Relaxed surfaces of Li3TiN2 (Ia-3)

Miller indices refer to the conventional cell with roughly a = 9.8 Å. A slab's termination, or an adsorbate's site, needn't be the most stable one. Unless it was free, the lattice is the bulk crystal's, which may come from another functional.

A (111) slab (96 Li, 64 N and 32 Ti atoms), relaxed in r2SCAN:
192
Lattice="13.6675 0 0 6.8337 11.8364 0 0 0 24.8611" pbc="T T F"
Li 15.284 2.851 7.062
Li 8.495 9.011 7.062
Li 17.224 11.811 7.062
Li 13.498 5.838 7.211
Li 15.531 8.771 7.211
Li 11.974 9.064 7.211
Li 10.46 5.968 7.308
Li 16.937 6.075 7.308
Li 13.606 11.63 7.308
Li 8.646 2.796 7.546
Li 4.932 2.951 7.546
Li 6.923 6.09 7.546
Ti 0 0 7.659
Ti 12.011 3 7.803
Ti 18.732 8.902 7.803
Ti 10.26 11.771 7.803
N 1.713 0.866 8.05
N 12.061 1.05 8.05
N 6.727 9.92 8.05
N 8.513 0.699 8.189
N 3.183 4.115 8.189
N 8.806 7.023 8.189
N 6.834 3.945 8.32
N 13.631 3.973 8.276
N 17.078 9.818 8.276
N 10.293 9.881 8.276
N 4.982 0.897 8.386
N 10.4 3.866 8.386
N 15.138 6.763 8.378
N 5.12 7.074 8.386
N 11.955 7.182 8.378
N 13.91 9.729 8.378
Li 6.783 1.817 8.581
Li 8.703 4.966 8.581
Li 5.016 5.054 8.581
Li 10.209 1.512 8.921
Li 3.039 2.239 8.921
Ti 15.284 4.838 8.948
Ti 10.215 8.018 8.948
Li 7.254 8.085 8.921
Ti 15.504 10.817 8.948
Li 12.058 5.259 9.044
Li 16.752 7.813 9.044
Ti 13.667 7.891 9.022
Li 12.193 10.601 9.044
Li 14.127 2.118 9.108
Li 8.438 10.379 9.108
Li 18.437 11.175 9.108
Li 1.856 0.638 10.102
Li 12.187 1.289 10.102
Li 6.458 9.91 10.102
Li 8.381 1.237 10.151
Ti 6.834 3.945 10.167
Li 3.715 3.96 10.151
Li 8.406 6.64 10.151
Li 13.258 3.734 10.348
Li 17.472 9.615 10.348
Li 10.272 10.324 10.348
Ti 4.969 1.023 10.351
Ti 10.297 3.792 10.351
Ti 5.235 7.021 10.351
Li 15.449 6.818 10.683
Li 11.848 6.885 10.683
Li 13.706 9.97 10.683
N 6.641 2.085 10.88
N 8.541 4.709 10.88
N 5.319 5.043 10.88
N 15.408 4.802 10.95
N 10.122 7.928 10.95
N 13.667 7.891 11.018
N 15.472 10.943 10.95
N 3.441 2.017 11.051
N 10.2 1.972 11.051
N 6.86 7.848 11.051
N 13.825 1.922 11.23
N 11.763 4.859 11.171
N 17.245 7.757 11.171
N 8.419 10.739 11.23
N 18.758 11.012 11.23
N 11.994 11.056 11.171
Li 13.627 5.76 11.463
Li 15.533 8.921 11.463
Li 11.842 8.992 11.463
Ti 10.238 0.09 11.665
Li 7.035 0.197 11.691
Ti 1.793 2.925 11.665
Li 3.487 5.645 11.691
Li 9.979 5.994 11.691
Ti 8.471 8.821 11.665
Ti 0 0 11.833
Li 3.094 0.115 11.939
Li 12.021 2.622 11.939
Li 8.399 2.717 11.859
Li 4.987 3.204 11.859
Li 7.115 5.915 11.859
Li 5.386 9.099 11.939
Li 15.314 5.269 12.922
Li 10.573 7.776 12.922
Li 15.115 10.628 12.922
Li 6.552 1.976 13.002
Li 8.68 4.687 13.002
Li 5.269 5.174 13.002
Ti 13.667 7.891 13.029
Li 3.688 1.897 13.17
Li 10.181 2.245 13.17
Ti 11.875 4.966 13.196
Li 6.633 7.694 13.17
Ti 17.097 7.801 13.196
Ti 12.031 10.906 13.196
Li 13.708 2.131 13.399
Li 8.659 10.736 13.399
Li 18.635 10.806 13.399
N 13.51 5.969 13.631
N 15.411 8.715 13.631
N 12.082 8.989 13.631
N 10.09 0.134 13.69
N 1.905 3.032 13.69
N 8.507 8.671 13.69
N 0 0 13.843
N 6.808 0.043 13.81
N 3.467 5.919 13.81
N 10.226 5.874 13.81
N 11.927 3.089 13.911
N 18.696 8.784 13.911
N 10.379 11.799 13.911
N 8.349 2.848 13.981
N 5.126 3.182 13.981
N 7.027 5.806 13.981
Li 1.82 1.006 14.178
Li 11.886 1.073 14.178
Li 6.795 9.757 14.178
Ti 8.432 0.87 14.51
Ti 3.371 4.099 14.51
Li 14.077 4.157 14.513
Ti 8.698 6.867 14.51
Li 10.229 9.403 14.513
Li 16.696 10.112 14.513
Li 5.262 1.251 14.71
Ti 6.834 3.945 14.694
Li 9.953 3.931 14.71
Li 5.287 6.654 14.71
Li 15.148 6.602 14.759
Li 11.811 7.253 14.759
Li 14.043 9.818 14.759
Ti 0 0 15.84
Li 10.583 0.078 15.817
Li 1.609 2.632 15.817
Li 13.208 5.773 15.753
Li 15.732 8.552 15.753
Li 8.309 9.127 15.817
Li 12.063 9.348 15.753
Ti 12.051 3.053 15.913
Li 10.629 5.652 15.94
Li 17.126 6.379 15.94
Ti 18.665 8.91 15.913
Li 13.248 11.642 15.94
Ti 10.286 11.709 15.913
Li 8.652 2.837 16.281
Li 4.965 2.925 16.281
Li 6.885 6.074 16.281
N 1.712 0.709 16.483
N 8.548 0.817 16.475
N 12.197 1.128 16.483
N 6.834 3.945 16.541
N 3.267 4.025 16.475
N 8.686 6.994 16.475
N 6.592 9.999 16.483
N 13.704 3.918 16.585
N 10.208 9.846 16.585
N 17.09 9.909 16.585
N 4.862 0.868 16.672
N 10.485 3.776 16.672
N 5.155 7.192 16.672
N 15.274 6.841 16.811
N 11.955 7.025 16.811
N 13.774 9.807 16.811
Ti 15.324 4.891 17.058
Ti 10.241 7.956 17.058
Ti 15.437 10.825 17.058
Ti 13.667 7.891 17.202
Li 6.745 1.801 17.316
Li 8.735 4.94 17.316
Li 5.021 5.095 17.316
Li 10.398 1.816 17.554
Li 3.208 1.923 17.554
Li 6.896 8.097 17.554
Li 13.837 2.053 17.65
Li 8.527 10.663 17.65
Li 18.638 10.957 17.65
Li 12.051 5.04 17.8
Li 16.944 7.917 17.8
Li 12.007 10.716 17.8

A (211) slab (72 Li, 48 N and 24 Ti atoms), relaxed in r2SCAN with the first 52 atoms held:
144
Lattice="8.3696 0 0 0 13.6675 0 0 0 26.3382" pbc="T T F"
Li 0.667 0.033 11.097
N 2.915 3.57 11.35
Li 4.913 7.146 11.297
Li 0.386 10.217 11.295
N 2.79 0 11.438
N 2.79 6.834 11.438
Li 4.739 9.939 11.42
Li 0.841 3.729 11.456
N 2.665 10.098 11.527
Li 5.193 3.45 11.581
Li 0.667 6.522 11.58
Li 4.913 13.634 11.779
Li 3.631 11.819 12.145
Li 3.686 1.815 12.165
Li 7.474 4.954 12.202
N 5.705 11.806 12.336
Li 7.983 12.066 12.324
Ti 3.447 5.224 12.368
Li 7.983 8.402 12.382
Ti 7.712 1.807 12.481
N 5.455 5.278 12.513
N 5.705 1.708 12.601
N 5.705 8.542 12.601
Li 3.631 8.371 12.686
Li 2.123 3.138 13.211
Ti 2.133 0 13.297
N 0.125 0.153 13.323
N 0 3.417 13.411
Li 1.894 7.112 13.373
N 0 10.251 13.411
Ti 1.972 10.251 13.411
Ti 6.398 10.251 13.411
Li 6.475 13.389 13.448
N 8.245 6.681 13.499
Ti 6.237 6.834 13.525
Li 6.246 3.695 13.61
Li 4.739 12.131 14.136
N 2.665 5.125 14.221
N 2.665 11.959 14.221
N 2.915 1.555 14.309
Ti 0.657 5.027 14.34
Li 0.386 12.099 14.44
Ti 4.922 1.61 14.454
Li 0.386 8.435 14.498
N 2.665 8.695 14.486
Li 0.896 1.88 14.62
Li 4.684 5.018 14.657
Li 4.739 8.682 14.677
Li 3.457 6.867 15.043
Li 7.703 0.312 15.242
Li 3.176 3.383 15.241
N 5.705 10.404 15.295
Li 8.077 12.26 6.204
Li 7.136 9.701 6.622
Li 7.954 1.726 6.708
Li 8.177 5.035 6.914
Li 2.307 0.189 7.213
Li 2.4 10.422 7.327
Li 2.101 3.286 7.441
N 0.322 10.604 7.433
Li 2.343 6.563 7.497
N 0.292 13.631 7.503
N 0.121 3.318 7.84
N 0.37 6.662 7.805
Li 4.901 1.904 7.893
Li 0.968 8.59 7.95
Li 4.806 11.826 8.043
Li 5.074 5.238 8.122
Li 6.818 13.655 8.217
N 3.121 4.842 8.379
Ti 0.754 12.106 8.474
N 2.737 12.162 8.636
Li 0.815 1.518 8.667
N 2.95 8.573 8.738
Ti 4.865 8.596 8.714
N 2.988 1.725 8.761
Li 1.183 5.007 8.854
Li 7.677 10.031 9.081
Ti 7.755 6.822 9.297
Ti 7.555 3.44 9.417
N 5.713 7.008 9.378
N 5.571 3.405 9.49
Ti 3.618 3.468 9.505
Ti 3.497 0.004 9.574
Li 3.484 6.353 9.589
N 5.563 10.212 9.557
Li 3.438 10.551 9.588
N 5.41 13.36 9.642
Li 6.09 1.48 10.344
N 8.074 5.131 10.311
N 8.239 11.893 10.314
Li 5.971 5.273 10.408
N 0.157 8.353 10.383
Ti 6.276 11.826 10.433
Ti 2.14 8.444 10.505
N 8.237 1.978 10.627
Li 1.948 1.87 10.678
Li 6.522 8.709 10.68
Li 1.908 11.852 10.762
N 5.583 13.631 15.247
N 5.461 6.758 15.348
N 5.406 3.268 15.37
Li 7.401 2.974 15.526
Li 3.687 10.59 15.461
Li 3.416 13.279 15.565
Li 7.977 10.286 15.819
Li 6.605 8.266 15.971
Li 6.597 5.126 16.133
N 0.221 4.746 16.176
Ti 6.228 12.111 16.247
Li 1.761 11.565 16.265
N 8.204 12.27 16.335
Li 2.485 1.559 16.363
Li 2.405 5.267 16.377
N 0.176 8.532 16.55
N 0.244 1.693 16.592
Ti 2.16 8.664 16.564
Li 0.394 6.547 16.859
Li 4.993 0.512 17.159
Li 5.19 9.967 17.231
Ti 4.792 3.317 17.276
Ti 0.897 3.379 17.299
N 2.821 3.399 17.295
Ti 4.907 6.744 17.265
N 2.95 7.023 17.285
N 3.005 10.25 17.382
N 2.635 13.522 17.418
Ti 0.714 13.643 17.364
N 5.801 8.272 17.998
Ti 3.617 11.982 18.025
N 5.484 12.231 18.012
N 5.308 5.004 18.103
Li 7.188 1.803 18.241
Ti 7.648 8.541 18.23
N 5.258 1.948 18.474
Li 3.259 4.958 18.595
Li 3.216 1.585 18.684
Li 7.183 5.523 18.753
Li 3.948 8.832 18.794
Li 7.221 11.625 18.783
Li 1.693 7.085 18.99
Li 1.579 10.288 19.052
Li 5.685 0.138 19.365
Li 5.806 3.493 19.582

A (100) slab (72 Li, 48 N and 24 Ti atoms), relaxed in r2SCAN with the first 56 atoms held:
144
Lattice="9.6644 0 0 0 9.6644 0 0 0 29.1966" pbc="T T F"
N 0 2.416 11.966
N 4.832 7.248 11.966
N 2.2 0 12.182
N 7.032 0 12.182
N 2.633 4.832 12.182
N 7.465 4.832 12.182
N 4.832 2.416 12.399
N 0 7.248 12.399
Li 8.554 1.063 13.094
Li 1.11 3.769 13.094
Li 5.942 5.895 13.094
Li 3.722 8.601 13.094
Li 3.328 1.11 13.535
Ti 5.971 1.138 13.46
Li 1.063 1.504 13.488
Li 8.601 3.328 13.488
Ti 3.694 3.694 13.46
Li 6.336 3.722 13.535
Li 1.504 5.942 13.535
Ti 8.526 5.971 13.46
Li 3.769 6.336 13.488
Li 5.895 8.16 13.488
Ti 1.138 8.526 13.46
Li 8.16 8.554 13.535
N 0 0 14.598
N 4.832 0 14.598
N 7.248 2.2 14.598
N 2.416 2.633 14.598
N 0 4.832 14.598
N 4.832 4.832 14.598
N 7.248 7.032 14.598
N 2.416 7.465 14.598
Li 1.504 1.11 15.661
Ti 8.526 1.138 15.737
Li 3.769 1.504 15.709
Li 5.895 3.328 15.709
Ti 1.138 3.694 15.737
Li 8.16 3.722 15.661
Li 3.328 5.942 15.661
Ti 5.971 5.971 15.737
Li 1.063 6.336 15.709
Li 8.601 8.16 15.709
Ti 3.694 8.526 15.737
Li 6.336 8.554 15.661
Li 5.942 1.063 16.103
Li 3.722 3.769 16.103
Li 8.554 5.895 16.103
Li 1.11 8.601 16.103
N 0 2.416 16.798
N 4.832 7.248 16.798
N 2.633 0 17.014
N 7.465 0 17.014
N 2.2 4.832 17.014
N 7.032 4.832 17.014
N 4.832 2.416 17.231
N 0 7.248 17.231
Li 6.61 1.709 6.692
Li 3.674 3.478 6.749
Li 8.506 6.187 6.749
Li 1.777 7.955 6.692
Li 1.229 1.028 6.852
Li 6.061 8.636 6.852
N 7.409 0.128 7.561
N 2.577 9.536 7.561
N 4.898 2.433 7.946
N 0.066 7.231 7.946
Li 8.751 4.015 8.263
Li 3.919 5.649 8.263
Li 8.561 1.503 8.515
Li 3.729 8.162 8.515
Ti 3.533 1.034 8.597
Li 1.359 3.177 8.644
Li 6.191 6.487 8.644
Ti 8.365 8.63 8.597
Ti 6.139 3.719 8.657
Ti 1.307 5.945 8.657
Li 6.135 1.012 8.932
Li 1.303 8.652 8.932
Li 3.736 3.44 9.471
Li 8.568 6.224 9.471
N 7.426 2.798 9.726
N 2.594 6.867 9.726
N 9.471 0.093 9.79
N 0.248 4.74 9.764
N 5.081 4.924 9.764
N 4.639 9.571 9.79
N 2.382 2.007 9.875
N 7.214 7.658 9.875
Li 7.976 1.166 10.813
Li 1.696 3.695 10.845
Li 6.528 5.969 10.845
Li 3.144 8.499 10.813
Ti 1.065 1.063 10.892
Ti 8.614 3.793 10.909
Ti 3.782 5.871 10.909
Ti 5.897 8.601 10.892
Li 3.819 1.25 11.177
Li 5.886 3.566 11.211
Li 1.054 6.098 11.211
Li 8.651 8.414 11.177
Li 1.013 1.25 18.02
Li 8.61 3.566 17.985
Li 3.778 6.098 17.985
Li 5.845 8.414 18.02
Ti 3.768 1.063 18.305
Ti 5.883 3.793 18.287
Ti 1.05 5.871 18.287
Ti 8.6 8.601 18.305
Li 6.52 1.166 18.384
Li 3.136 3.695 18.352
Li 7.968 5.969 18.352
Li 1.688 8.499 18.384
N 2.45 2.007 19.321
N 7.282 7.658 19.321
N 5.025 0.093 19.406
N 4.584 4.74 19.432
N 9.416 4.924 19.432
N 0.193 9.571 19.406
N 7.071 2.798 19.471
N 2.239 6.867 19.471
Li 1.096 3.44 19.725
Li 5.928 6.224 19.725
Li 8.361 1.012 20.264
Li 3.529 8.652 20.264
Ti 8.358 3.719 20.539
Ti 3.526 5.945 20.539
Ti 1.299 1.034 20.599
Li 3.473 3.177 20.552
Li 8.306 6.487 20.552
Ti 6.131 8.63 20.599
Li 5.936 1.503 20.681
Li 1.104 8.162 20.681
Li 5.746 4.015 20.933
Li 0.913 5.649 20.933
N 9.598 2.433 21.251
N 4.766 7.231 21.251
N 7.088 0.128 21.636
N 2.255 9.536 21.636
Li 3.604 1.028 22.345
Li 8.436 8.636 22.345
Li 1.158 3.478 22.448
Li 5.991 6.187 22.448
Li 7.887 1.709 22.504
Li 3.055 7.955 22.504
